Relaxed structures from a DFT study of Cl at the Σ9 (114)[1-10] symmetric tilt grain boundary in fcc Ir

They can include metastable forms and reference structures, such as a clean host or a free molecule. Learned potentials proposed many of the starting structures, and made any amorphous part.

A periodic cell (1 Cl and 199 Ir atoms), relaxed in r2SCAN with the first 36 atoms held:
200
Lattice="10.8752 0 0 5.4376 11.5349 0 0 0 23.2829" pbc="T T T"
Ir 4.758 9.458 0.509
Ir 7.477 9.458 0.509
Ir 10.196 9.458 0.509
Ir 12.914 9.458 0.509
Ir 3.399 4.571 0.567
Ir 6.117 4.571 0.567
Ir 8.836 4.571 0.567
Ir 11.555 4.571 0.567
Ir 0.68 0.226 0.78
Ir 3.399 0.226 0.78
Ir 6.117 0.226 0.78
Ir 8.836 0.226 0.78
Ir 6.117 7.232 1.702
Ir 8.836 7.232 1.702
Ir 11.555 7.232 1.702
Ir 14.274 7.232 1.702
Ir 2.039 2.496 1.785
Ir 4.758 2.496 1.785
Ir 7.477 2.496 1.785
Ir 10.196 2.496 1.785
Ir 4.758 4.405 21.476
Ir 7.477 4.405 21.476
Ir 10.196 4.405 21.476
Ir 12.914 4.405 21.476
Ir 6.117 8.802 21.663
Ir 8.836 8.802 21.663
Ir 11.555 8.802 21.663
Ir 14.274 8.802 21.663
Ir 2.039 1.825 22.407
Ir 4.758 1.825 22.407
Ir 7.477 1.825 22.407
Ir 10.196 1.825 22.407
Ir 4.758 6.691 22.827
Ir 7.477 6.691 22.827
Ir 10.196 6.691 22.827
Ir 12.914 6.691 22.827
Ir 6.118 9.691 2.719
Ir 8.837 9.691 2.719
Ir 11.556 9.69 2.72
Ir 14.275 9.69 2.72
Ir 4.758 5.189 2.881
Ir 7.477 5.191 2.882
Ir 10.196 5.189 2.881
Ir 12.915 5.189 2.882
Ir 0.68 0.714 3.379
Ir 3.398 0.713 3.379
Ir 6.116 0.714 3.379
Ir 8.836 0.714 3.379
Ir 4.759 7.764 3.96
Ir 7.477 7.764 3.961
Ir 10.196 7.764 3.96
Ir 12.915 7.764 3.959
Ir 3.399 3.268 4.174
Ir 6.119 3.269 4.172
Ir 8.837 3.268 4.172
Ir 11.556 3.268 4.173
Ir 7.477 10.375 4.886
Ir 10.192 10.374 4.878
Ir 12.915 10.377 4.883
Ir 15.638 10.374 4.878
Ir 3.399 5.84 5.205
Ir 6.117 5.838 5.205
Ir 8.837 5.839 5.205
Ir 11.555 5.84 5.205
Ir 2.041 1.366 5.605
Ir 4.759 1.364 5.61
Ir 7.479 1.365 5.609
Ir 10.197 1.364 5.61
Ir 6.117 8.441 6.21
Ir 8.838 8.441 6.21
Ir 11.555 8.441 6.206
Ir 14.275 8.441 6.205
Ir 2.039 3.89 6.452
Ir 4.759 3.89 6.453
Ir 7.476 3.891 6.45
Ir 10.194 3.89 6.452
Ir 6.117 10.968 7.131
Ir 8.838 10.967 7.132
Ir 11.553 10.963 7.129
Ir 14.278 10.964 7.128
Ir 4.759 6.516 7.494
Ir 7.477 6.522 7.496
Ir 10.196 6.516 7.494
Ir 12.915 6.517 7.495
Ir 3.397 1.947 7.886
Ir 11.558 1.947 7.886
Ir 6.115 1.95 7.883
Ir 8.839 1.951 7.883
Ir 4.756 9.039 8.514
Ir 7.477 9.043 8.514
Ir 10.199 9.039 8.514
Ir 12.915 9.038 8.512
Ir 3.398 4.568 8.627
Ir 6.12 4.576 8.629
Ir 8.834 4.576 8.628
Ir 11.555 4.568 8.626
Ir 2.041 0.094 9.441
Ir 4.756 0.095 9.428
Ir 7.479 0.11 9.387
Ir 10.201 0.095 9.428
Ir 3.397 7.131 9.84
Ir 6.118 7.14 9.846
Ir 8.836 7.14 9.846
Ir 11.557 7.132 9.84
Ir 2.039 2.721 10.007
Ir 4.752 2.723 10
Ir 7.477 2.719 10.001
Ir 10.203 2.724 9.999
Ir 6.118 9.721 10.756
Ir 8.839 9.72 10.756
Ir 11.556 9.693 10.777
Ir 14.277 9.694 10.776
Ir 3.399 4.823 11.175
Ir 6.12 4.828 11.174
Ir 8.835 4.828 11.174
Ir 11.555 4.824 11.175
Ir 7.478 0.078 12.025
Ir 3.39 2.156 12.172
Ir 11.563 2.154 12.172
Ir 6.076 2.271 12.173
Ir 8.877 2.272 12.173
Ir 4.762 6.926 12.21
Ir 7.477 6.896 12.234
Ir 10.192 6.927 12.208
Ir 12.915 6.921 12.197
Ir 7.479 11.353 12.374
Ir 10.204 11.369 12.365
Ir 15.627 11.368 12.365
Ir 2.04 4.318 13.359
Ir 4.755 4.335 13.366
Ir 7.478 4.344 13.363
Ir 10.201 4.334 13.367
Ir 6.128 9.042 13.386
Ir 8.826 9.041 13.386
Ir 11.467 8.873 13.455
Ir 14.363 8.876 13.451
Cl 12.914 10.671 14.137
Ir 2.039 1.841 14.37
Ir 4.774 1.824 14.366
Ir 10.179 1.823 14.366
Ir 7.477 1.856 14.373
Ir 3.398 6.36 14.544
Ir 6.118 6.379 14.549
Ir 8.837 6.378 14.549
Ir 11.556 6.359 14.544
Ir 7.478 10.814 15.001
Ir 10.141 10.824 15.016
Ir 15.689 10.823 15.017
Ir 3.399 3.766 15.612
Ir 6.114 3.765 15.617
Ir 8.839 3.765 15.617
Ir 11.554 3.765 15.612
Ir 7.477 8.273 15.847
Ir 4.744 8.292 15.856
Ir 10.209 8.292 15.855
Ir 12.915 8.272 15.884
Ir 0.677 1.15 16.54
Ir 3.401 1.151 16.54
Ir 6.113 1.168 16.542
Ir 8.839 1.168 16.542
Ir 4.762 5.698 16.854
Ir 7.477 5.697 16.854
Ir 10.192 5.697 16.855
Ir 12.915 5.689 16.852
Ir 6.117 10.174 17.28
Ir 8.838 10.175 17.28
Ir 11.556 10.193 17.26
Ir 14.275 10.193 17.259
Ir 2.039 3.099 17.85
Ir 4.753 3.097 17.86
Ir 7.477 3.092 17.855
Ir 10.202 3.097 17.86
Ir 6.119 7.645 18.115
Ir 8.833 7.645 18.115
Ir 11.559 7.651 18.109
Ir 14.269 7.65 18.109
Ir 2.04 0.564 18.785
Ir 4.76 0.566 18.784
Ir 7.477 0.562 18.761
Ir 10.194 0.566 18.784
Ir 3.404 5.009 19.14
Ir 6.117 5.015 19.135
Ir 8.836 5.015 19.136
Ir 11.55 5.008 19.141
Ir 12.914 9.583 19.535
Ir 4.763 9.578 19.551
Ir 7.477 9.579 19.552
Ir 10.191 9.578 19.552
Ir 3.396 2.491 20.166
Ir 6.118 2.489 20.162
Ir 8.834 2.489 20.162
Ir 11.556 2.49 20.166
Ir 7.476 6.948 20.287
Ir 4.757 6.952 20.284
Ir 10.196 6.952 20.283
Ir 12.913 6.96 20.277
Ir 6.121 11.44 21.093
Ir 8.833 11.439 21.094
Ir 11.555 11.438 21.08
Ir 14.274 11.437 21.08

A periodic cell (1 Cl and 199 Ir atoms), relaxed in r2SCAN with the first 36 atoms held:
200
Lattice="10.8752 0 0 5.4376 11.5349 0 0 0 23.2829" pbc="T T T"
Ir 4.758 9.458 0.509
Ir 7.477 9.458 0.509
Ir 10.196 9.458 0.509
Ir 12.914 9.458 0.509
Ir 3.399 4.571 0.567
Ir 6.117 4.571 0.567
Ir 8.836 4.571 0.567
Ir 11.555 4.571 0.567
Ir 0.68 0.226 0.78
Ir 3.399 0.226 0.78
Ir 6.117 0.226 0.78
Ir 8.836 0.226 0.78
Ir 6.117 7.232 1.702
Ir 8.836 7.232 1.702
Ir 11.555 7.232 1.702
Ir 14.274 7.232 1.702
Ir 2.039 2.496 1.785
Ir 4.758 2.496 1.785
Ir 7.477 2.496 1.785
Ir 10.196 2.496 1.785
Ir 4.758 4.405 21.476
Ir 7.477 4.405 21.476
Ir 10.196 4.405 21.476
Ir 12.914 4.405 21.476
Ir 6.117 8.802 21.663
Ir 8.836 8.802 21.663
Ir 11.555 8.802 21.663
Ir 14.274 8.802 21.663
Ir 2.039 1.825 22.407
Ir 4.758 1.825 22.407
Ir 7.477 1.825 22.407
Ir 10.196 1.825 22.407
Ir 4.758 6.691 22.827
Ir 7.477 6.691 22.827
Ir 10.196 6.691 22.827
Ir 12.914 6.691 22.827
Ir 6.118 9.699 2.714
Ir 8.837 9.699 2.717
Ir 11.556 9.699 2.718
Ir 14.275 9.699 2.717
Ir 4.755 5.198 2.884
Ir 7.481 5.199 2.886
Ir 10.195 5.196 2.878
Ir 12.917 5.196 2.879
Ir 0.679 0.723 3.383
Ir 3.398 0.72 3.379
Ir 6.117 0.722 3.378
Ir 8.834 0.72 3.379
Ir 4.759 7.78 3.958
Ir 7.476 7.779 3.958
Ir 10.197 7.775 3.958
Ir 12.914 7.776 3.958
Ir 3.399 3.272 4.164
Ir 6.119 3.279 4.177
Ir 8.838 3.273 4.164
Ir 11.556 3.276 4.17
Ir 7.476 10.382 4.878
Ir 10.199 10.385 4.883
Ir 12.913 10.385 4.884
Ir 15.636 10.382 4.878
Ir 3.407 5.846 5.186
Ir 8.828 5.846 5.186
Ir 6.117 5.854 5.207
Ir 11.556 5.85 5.201
Ir 2.047 1.365 5.617
Ir 4.761 1.379 5.609
Ir 7.476 1.379 5.61
Ir 10.191 1.365 5.617
Ir 11.556 8.444 6.229
Ir 6.118 8.45 6.209
Ir 8.839 8.452 6.205
Ir 14.272 8.453 6.205
Ir 2.043 3.905 6.439
Ir 10.191 3.905 6.439
Ir 4.756 3.907 6.452
Ir 7.478 3.907 6.452
Ir 6.119 10.99 7.121
Ir 8.829 10.993 7.116
Ir 11.557 10.978 7.134
Ir 14.284 10.993 7.116
Ir 4.753 6.539 7.49
Ir 7.483 6.539 7.49
Ir 10.199 6.521 7.466
Ir 12.913 6.521 7.467
Ir 3.398 1.982 7.882
Ir 6.118 1.973 7.883
Ir 8.836 1.982 7.882
Ir 11.555 1.958 7.887
Ir 4.758 9.066 8.505
Ir 7.478 9.067 8.505
Ir 10.19 9.066 8.492
Ir 12.921 9.066 8.492
Ir 11.555 4.549 8.589
Ir 3.386 4.606 8.631
Ir 6.117 4.59 8.629
Ir 8.849 4.607 8.631
Ir 2.042 0.116 9.424
Ir 4.752 0.129 9.401
Ir 7.487 0.129 9.402
Ir 10.197 0.116 9.424
Ir 3.458 7.149 9.834
Ir 8.778 7.147 9.831
Ir 6.118 7.158 9.86
Ir 2.047 2.736 10.005
Ir 4.76 2.745 10.009
Ir 7.476 2.745 10.008
Ir 10.188 2.735 10.005
Cl 11.557 7.021 10.473
Ir 8.859 9.738 10.743
Ir 14.256 9.739 10.742
Ir 11.557 9.867 10.729
Ir 6.12 9.75 10.754
Ir 3.405 4.843 11.184
Ir 6.119 4.843 11.185
Ir 8.833 4.842 11.185
Ir 11.556 4.752 11.176
Ir 6.118 2.091 12.146
Ir 3.404 2.114 12.153
Ir 8.831 2.111 12.153
Ir 11.555 2.137 12.156
Ir 4.774 6.952 12.239
Ir 7.463 6.951 12.243
Ir 13.005 6.949 12.349
Ir 10.109 6.953 12.349
Ir 7.477 11.329 12.417
Ir 10.183 11.333 12.449
Ir 12.93 11.332 12.449
Ir 15.636 11.329 12.416
Ir 2.051 4.29 13.365
Ir 4.765 4.301 13.352
Ir 7.473 4.301 13.352
Ir 10.187 4.29 13.366
Ir 6.118 9.047 13.417
Ir 8.832 9.077 13.401
Ir 11.556 9.058 13.422
Ir 14.28 9.077 13.4
Ir 2.038 1.825 14.363
Ir 4.761 1.835 14.364
Ir 7.474 1.835 14.364
Ir 10.196 1.825 14.363
Ir 3.406 6.326 14.562
Ir 6.119 6.337 14.554
Ir 8.832 6.326 14.561
Ir 11.556 6.311 14.577
Ir 7.474 10.811 15.029
Ir 10.194 10.812 15.032
Ir 12.918 10.811 15.032
Ir 15.639 10.811 15.028
Ir 3.401 3.755 15.612
Ir 6.118 3.76 15.612
Ir 8.833 3.755 15.613
Ir 11.556 3.752 15.615
Ir 4.759 8.261 15.829
Ir 7.477 8.262 15.829
Ir 10.196 8.263 15.827
Ir 12.915 8.263 15.828
Ir 0.68 1.152 16.539
Ir 3.399 1.153 16.537
Ir 6.118 1.151 16.536
Ir 8.837 1.153 16.537
Ir 4.763 5.681 16.871
Ir 7.472 5.682 16.87
Ir 10.193 5.682 16.864
Ir 12.918 5.682 16.863
Ir 6.118 10.162 17.267
Ir 8.837 10.164 17.266
Ir 11.556 10.164 17.266
Ir 14.275 10.164 17.266
Ir 2.04 3.088 17.861
Ir 4.76 3.089 17.859
Ir 7.476 3.089 17.859
Ir 10.196 3.087 17.86
Ir 6.118 7.636 18.105
Ir 8.837 7.636 18.103
Ir 11.555 7.636 18.104
Ir 14.273 7.636 18.103
Ir 2.04 0.559 18.783
Ir 4.759 0.559 18.783
Ir 7.476 0.56 18.783
Ir 10.195 0.559 18.783
Ir 3.4 5.008 19.143
Ir 8.836 5.008 19.143
Ir 11.555 5.01 19.141
Ir 6.118 5 19.158
Ir 4.758 9.576 19.547
Ir 7.477 9.577 19.547
Ir 10.195 9.576 19.546
Ir 12.915 9.576 19.545
Ir 3.397 2.486 20.163
Ir 6.117 2.483 20.167
Ir 8.836 2.486 20.164
Ir 11.554 2.487 20.163
Ir 4.757 6.956 20.279
Ir 7.477 6.955 20.279
Ir 10.196 6.955 20.279
Ir 12.914 6.955 20.279
Ir 6.117 11.435 21.084
Ir 8.836 11.435 21.084
Ir 11.555 11.435 21.084
Ir 14.273 11.435 21.084

A periodic cell (1 Cl and 199 Ir atoms), relaxed in r2SCAN with the first 36 atoms held:
200
Lattice="10.8752 0 0 5.4376 11.5349 0 0 0 23.2829" pbc="T T T"
Ir 4.758 9.458 0.509
Ir 7.477 9.458 0.509
Ir 10.196 9.458 0.509
Ir 12.914 9.458 0.509
Ir 3.399 4.571 0.567
Ir 6.117 4.571 0.567
Ir 8.836 4.571 0.567
Ir 11.555 4.571 0.567
Ir 0.68 0.226 0.78
Ir 3.399 0.226 0.78
Ir 6.117 0.226 0.78
Ir 8.836 0.226 0.78
Ir 6.117 7.232 1.702
Ir 8.836 7.232 1.702
Ir 11.555 7.232 1.702
Ir 14.274 7.232 1.702
Ir 2.039 2.496 1.785
Ir 4.758 2.496 1.785
Ir 7.477 2.496 1.785
Ir 10.196 2.496 1.785
Ir 4.758 4.405 21.476
Ir 7.477 4.405 21.476
Ir 10.196 4.405 21.476
Ir 12.914 4.405 21.476
Ir 6.117 8.802 21.663
Ir 8.836 8.802 21.663
Ir 11.555 8.802 21.663
Ir 14.274 8.802 21.663
Ir 2.039 1.825 22.407
Ir 4.758 1.825 22.407
Ir 7.477 1.825 22.407
Ir 10.196 1.825 22.407
Ir 4.758 6.691 22.827
Ir 7.477 6.691 22.827
Ir 10.196 6.691 22.827
Ir 12.914 6.691 22.827
Ir 6.118 9.706 2.729
Ir 8.832 9.702 2.728
Ir 11.556 9.695 2.729
Ir 14.278 9.702 2.729
Ir 4.766 5.194 2.873
Ir 7.471 5.194 2.872
Ir 10.194 5.197 2.874
Ir 12.917 5.197 2.874
Ir 0.678 0.71 3.394
Ir 3.417 0.714 3.383
Ir 6.117 0.706 3.377
Ir 8.817 0.714 3.383
Ir 4.759 7.77 3.966
Ir 7.476 7.77 3.966
Ir 10.193 7.773 3.959
Ir 12.918 7.773 3.96
Ir 3.412 3.287 4.15
Ir 6.119 3.265 4.173
Ir 8.825 3.287 4.151
Ir 11.556 3.281 4.172
Ir 7.468 10.384 4.917
Ir 10.191 10.362 4.908
Ir 12.919 10.362 4.909
Ir 15.643 10.384 4.917
Ir 3.416 5.847 5.184
Ir 6.117 5.829 5.202
Ir 8.82 5.847 5.184
Ir 11.555 5.851 5.189
Ir 2.167 1.425 5.563
Ir 4.787 1.354 5.616
Ir 7.45 1.355 5.616
Ir 10.07 1.424 5.564
Ir 6.118 8.42 6.224
Ir 8.835 8.434 6.219
Ir 11.556 8.429 6.217
Ir 14.277 8.434 6.219
Ir 2.06 3.951 6.434
Ir 10.174 3.951 6.434
Ir 4.755 3.882 6.459
Ir 7.479 3.882 6.459
Ir 8.832 10.95 7.183
Ir 11.556 10.944 7.165
Ir 14.28 10.95 7.182
Cl 11.557 1.544 7.32
Ir 6.118 10.816 7.314
Ir 4.757 6.489 7.487
Ir 7.48 6.489 7.486
Ir 10.196 6.493 7.473
Ir 12.916 6.493 7.474
Ir 3.473 1.932 7.927
Ir 6.118 1.926 7.916
Ir 8.762 1.933 7.926
Ir 10.204 9.013 8.534
Ir 12.907 9.013 8.534
Ir 3.377 4.535 8.637
Ir 8.857 4.535 8.636
Ir 11.555 4.532 8.614
Ir 6.117 4.551 8.638
Ir 4.732 8.978 8.561
Ir 7.503 8.977 8.561
Ir 4.757 0.06 9.489
Ir 7.483 0.06 9.489
Ir 7.508 11.526 9.614
Ir 15.606 11.526 9.615
Ir 3.382 7.05 9.81
Ir 6.118 7.054 9.819
Ir 8.855 7.05 9.811
Ir 11.556 7.071 9.815
Ir 2.02 2.664 9.976
Ir 4.758 2.712 10.037
Ir 7.479 2.713 10.039
Ir 10.215 2.667 9.977
Ir 6.12 9.602 10.822
Ir 8.854 9.584 10.819
Ir 11.557 9.623 10.795
Ir 14.26 9.583 10.819
Ir 3.395 4.809 11.189
Ir 6.119 4.815 11.191
Ir 8.841 4.809 11.189
Ir 11.556 4.789 11.169
Ir 11.554 2.048 12.125
Ir 6.117 2.039 12.157
Ir 3.395 2.061 12.152
Ir 8.841 2.056 12.15
Ir 4.753 6.954 12.192
Ir 7.483 6.958 12.19
Ir 10.196 6.983 12.18
Ir 12.916 6.982 12.181
Ir 7.486 11.277 12.416
Ir 10.199 11.275 12.408
Ir 12.914 11.274 12.408
Ir 15.628 11.275 12.417
Ir 2.035 4.274 13.34
Ir 4.758 4.278 13.346
Ir 7.479 4.279 13.346
Ir 10.201 4.274 13.34
Ir 6.118 9.019 13.474
Ir 8.837 9.01 13.491
Ir 11.556 9.021 13.469
Ir 14.275 9.011 13.49
Ir 2.034 1.81 14.356
Ir 4.751 1.815 14.359
Ir 7.483 1.816 14.359
Ir 10.2 1.811 14.356
Ir 3.395 6.328 14.511
Ir 6.118 6.332 14.511
Ir 8.841 6.329 14.51
Ir 11.556 6.331 14.505
Ir 7.478 10.805 15.045
Ir 10.196 10.808 15.035
Ir 12.915 10.808 15.035
Ir 15.633 10.804 15.045
Ir 3.396 3.747 15.6
Ir 6.117 3.743 15.599
Ir 8.838 3.747 15.6
Ir 11.555 3.745 15.598
Ir 4.759 8.246 15.828
Ir 7.477 8.246 15.828
Ir 10.196 8.246 15.827
Ir 12.914 8.246 15.827
Ir 0.68 1.144 16.536
Ir 3.397 1.143 16.535
Ir 6.117 1.145 16.534
Ir 8.837 1.143 16.535
Ir 4.758 5.677 16.836
Ir 7.477 5.677 16.836
Ir 10.197 5.679 16.837
Ir 12.914 5.679 16.837
Ir 6.118 10.153 17.275
Ir 8.839 10.153 17.272
Ir 11.556 10.154 17.268
Ir 14.272 10.152 17.272
Ir 2.039 3.084 17.854
Ir 4.758 3.084 17.853
Ir 7.477 3.084 17.853
Ir 10.196 3.084 17.854
Ir 6.117 7.622 18.105
Ir 8.836 7.624 18.104
Ir 11.555 7.624 18.105
Ir 14.273 7.624 18.104
Ir 2.038 0.555 18.783
Ir 4.757 0.556 18.782
Ir 7.478 0.556 18.782
Ir 10.197 0.555 18.783
Ir 3.398 5.01 19.125
Ir 6.118 5.01 19.126
Ir 8.837 5.009 19.125
Ir 11.555 5.01 19.127
Ir 4.758 9.569 19.544
Ir 7.477 9.569 19.545
Ir 10.196 9.569 19.544
Ir 12.914 9.57 19.544
Ir 3.398 2.486 20.162
Ir 6.116 2.486 20.16
Ir 8.835 2.486 20.162
Ir 11.554 2.486 20.162
Ir 4.757 6.945 20.282
Ir 7.477 6.945 20.282
Ir 10.195 6.946 20.282
Ir 12.914 6.946 20.282
Ir 6.117 11.432 21.086
Ir 8.837 11.434 21.079
Ir 11.555 11.432 21.083
Ir 14.273 11.434 21.079

A periodic cell (1 Cl and 200 Ir atoms), relaxed in r2SCAN with the first 36 atoms held:
201
Lattice="10.8752 0 0 5.4376 11.5349 0 0 0 23.2829" pbc="T T T"
Ir 4.758 9.458 0.509
Ir 7.477 9.458 0.509
Ir 10.196 9.458 0.509
Ir 12.914 9.458 0.509
Ir 3.399 4.571 0.567
Ir 6.117 4.571 0.567
Ir 8.836 4.571 0.567
Ir 11.555 4.571 0.567
Ir 0.68 0.226 0.78
Ir 3.399 0.226 0.78
Ir 6.117 0.226 0.78
Ir 8.836 0.226 0.78
Ir 6.117 7.232 1.702
Ir 8.836 7.232 1.702
Ir 11.555 7.232 1.702
Ir 14.274 7.232 1.702
Ir 2.039 2.496 1.785
Ir 4.758 2.496 1.785
Ir 7.477 2.496 1.785
Ir 10.196 2.496 1.785
Ir 4.758 4.405 21.476
Ir 7.477 4.405 21.476
Ir 10.196 4.405 21.476
Ir 12.914 4.405 21.476
Ir 6.117 8.802 21.663
Ir 8.836 8.802 21.663
Ir 11.555 8.802 21.663
Ir 14.274 8.802 21.663
Ir 2.039 1.825 22.407
Ir 4.758 1.825 22.407
Ir 7.477 1.825 22.407
Ir 10.196 1.825 22.407
Ir 4.758 6.691 22.827
Ir 7.477 6.691 22.827
Ir 10.196 6.691 22.827
Ir 12.914 6.691 22.827
Ir 6.118 9.704 2.711
Ir 8.836 9.7 2.707
Ir 11.556 9.7 2.701
Ir 14.275 9.7 2.708
Ir 4.758 5.199 2.875
Ir 7.477 5.199 2.875
Ir 10.197 5.194 2.869
Ir 12.914 5.194 2.869
Ir 0.679 0.729 3.371
Ir 3.396 0.723 3.374
Ir 6.117 0.721 3.373
Ir 8.838 0.723 3.373
Ir 4.758 7.788 3.953
Ir 7.478 7.787 3.952
Ir 10.193 7.783 3.958
Ir 12.917 7.783 3.957
Ir 3.399 3.283 4.162
Ir 6.119 3.28 4.161
Ir 8.837 3.283 4.163
Ir 11.556 3.285 4.166
Ir 7.482 10.398 4.866
Ir 10.206 10.386 4.856
Ir 12.905 10.386 4.857
Ir 15.629 10.398 4.866
Ir 3.403 5.858 5.185
Ir 6.118 5.863 5.187
Ir 8.833 5.858 5.186
Ir 11.555 5.857 5.19
Ir 2.039 1.39 5.594
Ir 4.764 1.376 5.593
Ir 7.473 1.376 5.593
Ir 10.198 1.39 5.594
Ir 6.118 8.47 6.198
Ir 8.832 8.467 6.2
Ir 11.556 8.458 6.197
Ir 14.279 8.466 6.201
Ir 2.04 3.921 6.438
Ir 4.758 3.903 6.433
Ir 7.476 3.903 6.434
Ir 10.194 3.922 6.438
Ir 6.118 10.983 7.09
Ir 8.849 10.987 7.098
Ir 11.556 10.971 7.111
Ir 14.263 10.988 7.098
Ir 4.763 6.535 7.464
Ir 7.473 6.536 7.464
Ir 10.191 6.548 7.469
Ir 12.921 6.548 7.469
Ir 3.425 2.001 7.841
Ir 8.811 2 7.841
Ir 6.118 1.948 7.878
Ir 11.556 2.016 7.862
Ir 4.773 9.081 8.532
Ir 7.463 9.082 8.533
Ir 10.189 9.068 8.502
Ir 12.922 9.068 8.503
Ir 3.41 4.619 8.615
Ir 6.117 4.574 8.606
Ir 8.825 4.618 8.615
Ir 11.555 4.629 8.618
Ir 2.11 0.171 9.248
Ir 10.129 0.169 9.248
Ir 4.763 0.106 9.413
Ir 7.477 0.105 9.414
Ir 6.117 7.016 9.734
Ir 3.391 7.144 9.809
Ir 8.845 7.145 9.809
Ir 11.555 7.174 9.824
Ir 4.76 2.75 9.997
Ir 7.476 2.749 9.997
Ir 2.092 2.809 9.973
Ir 10.143 2.808 9.973
Ir 8.836 9.701 10.775
Ir 11.556 9.745 10.752
Ir 14.276 9.7 10.775
Cl 0.683 0.4 11.097
Ir 6.119 9.165 11.07
Ir 6.119 4.817 11.185
Ir 3.407 4.865 11.185
Ir 8.828 4.867 11.184
Ir 11.555 4.925 11.175
Ir 6.118 2.095 12.147
Ir 11.555 2.46 12.146
Ir 3.405 2.143 12.154
Ir 8.832 2.137 12.153
Ir 4.771 7.005 12.186
Ir 7.467 7.008 12.185
Ir 10.194 6.973 12.215
Ir 12.918 6.972 12.214
Ir 10.206 11.323 12.415
Ir 12.906 11.322 12.416
Ir 7.578 11.089 12.64
Ir 15.534 11.093 12.639
Ir 2.053 4.346 13.369
Ir 4.76 4.306 13.355
Ir 7.478 4.304 13.355
Ir 10.183 4.345 13.369
Ir 11.556 9.062 13.416
Ir 8.87 8.941 13.549
Ir 14.243 8.941 13.546
Ir 6.117 8.944 13.681
Ir 2.031 1.788 14.329
Ir 10.204 1.789 14.33
Ir 4.758 1.813 14.355
Ir 7.477 1.813 14.355
Ir 6.118 6.317 14.547
Ir 3.405 6.358 14.533
Ir 8.83 6.358 14.531
Ir 11.556 6.356 14.537
Ir 10.203 10.807 15.042
Ir 12.909 10.807 15.042
Ir 7.485 10.811 15.149
Ir 15.627 10.81 15.148
Ir 3.398 3.745 15.603
Ir 6.117 3.741 15.607
Ir 8.836 3.745 15.603
Ir 11.555 3.732 15.601
Ir 4.754 8.251 15.891
Ir 7.481 8.251 15.892
Ir 10.199 8.253 15.854
Ir 12.91 8.253 15.854
Ir 6.118 1.149 16.545
Ir 3.404 1.157 16.544
Ir 8.831 1.158 16.544
Ir 0.679 1.161 16.553
Ir 10.197 5.676 16.843
Ir 12.914 5.676 16.843
Ir 4.754 5.671 16.852
Ir 7.482 5.672 16.851
Ir 6.118 10.159 17.327
Ir 8.847 10.163 17.309
Ir 11.556 10.155 17.282
Ir 14.264 10.163 17.308
Ir 2.041 3.087 17.859
Ir 4.761 3.087 17.858
Ir 7.474 3.088 17.858
Ir 10.194 3.087 17.859
Ir 6.117 7.617 18.128
Ir 8.846 7.62 18.128
Ir 11.555 7.621 18.119
Ir 14.263 7.62 18.128
Ir 2.04 0.56 18.796
Ir 4.758 0.559 18.789
Ir 7.476 0.559 18.79
Ir 10.195 0.561 18.795
Ir 3.401 5.012 19.131
Ir 6.117 5.012 19.14
Ir 8.834 5.012 19.132
Ir 11.555 5.011 19.126
Ir 4.751 9.576 19.566
Ir 7.484 9.575 19.566
Ir 10.202 9.573 19.558
Ir 12.909 9.573 19.559
Ir 3.397 2.49 20.165
Ir 6.117 2.488 20.169
Ir 8.835 2.49 20.166
Ir 11.554 2.487 20.165
Ir 4.754 6.948 20.291
Ir 7.479 6.947 20.291
Ir 10.199 6.938 20.298
Ir 12.91 6.937 20.298
Ir 6.117 11.434 21.098
Ir 8.837 11.435 21.09
Ir 11.555 11.435 21.087
Ir 14.273 11.435 21.09
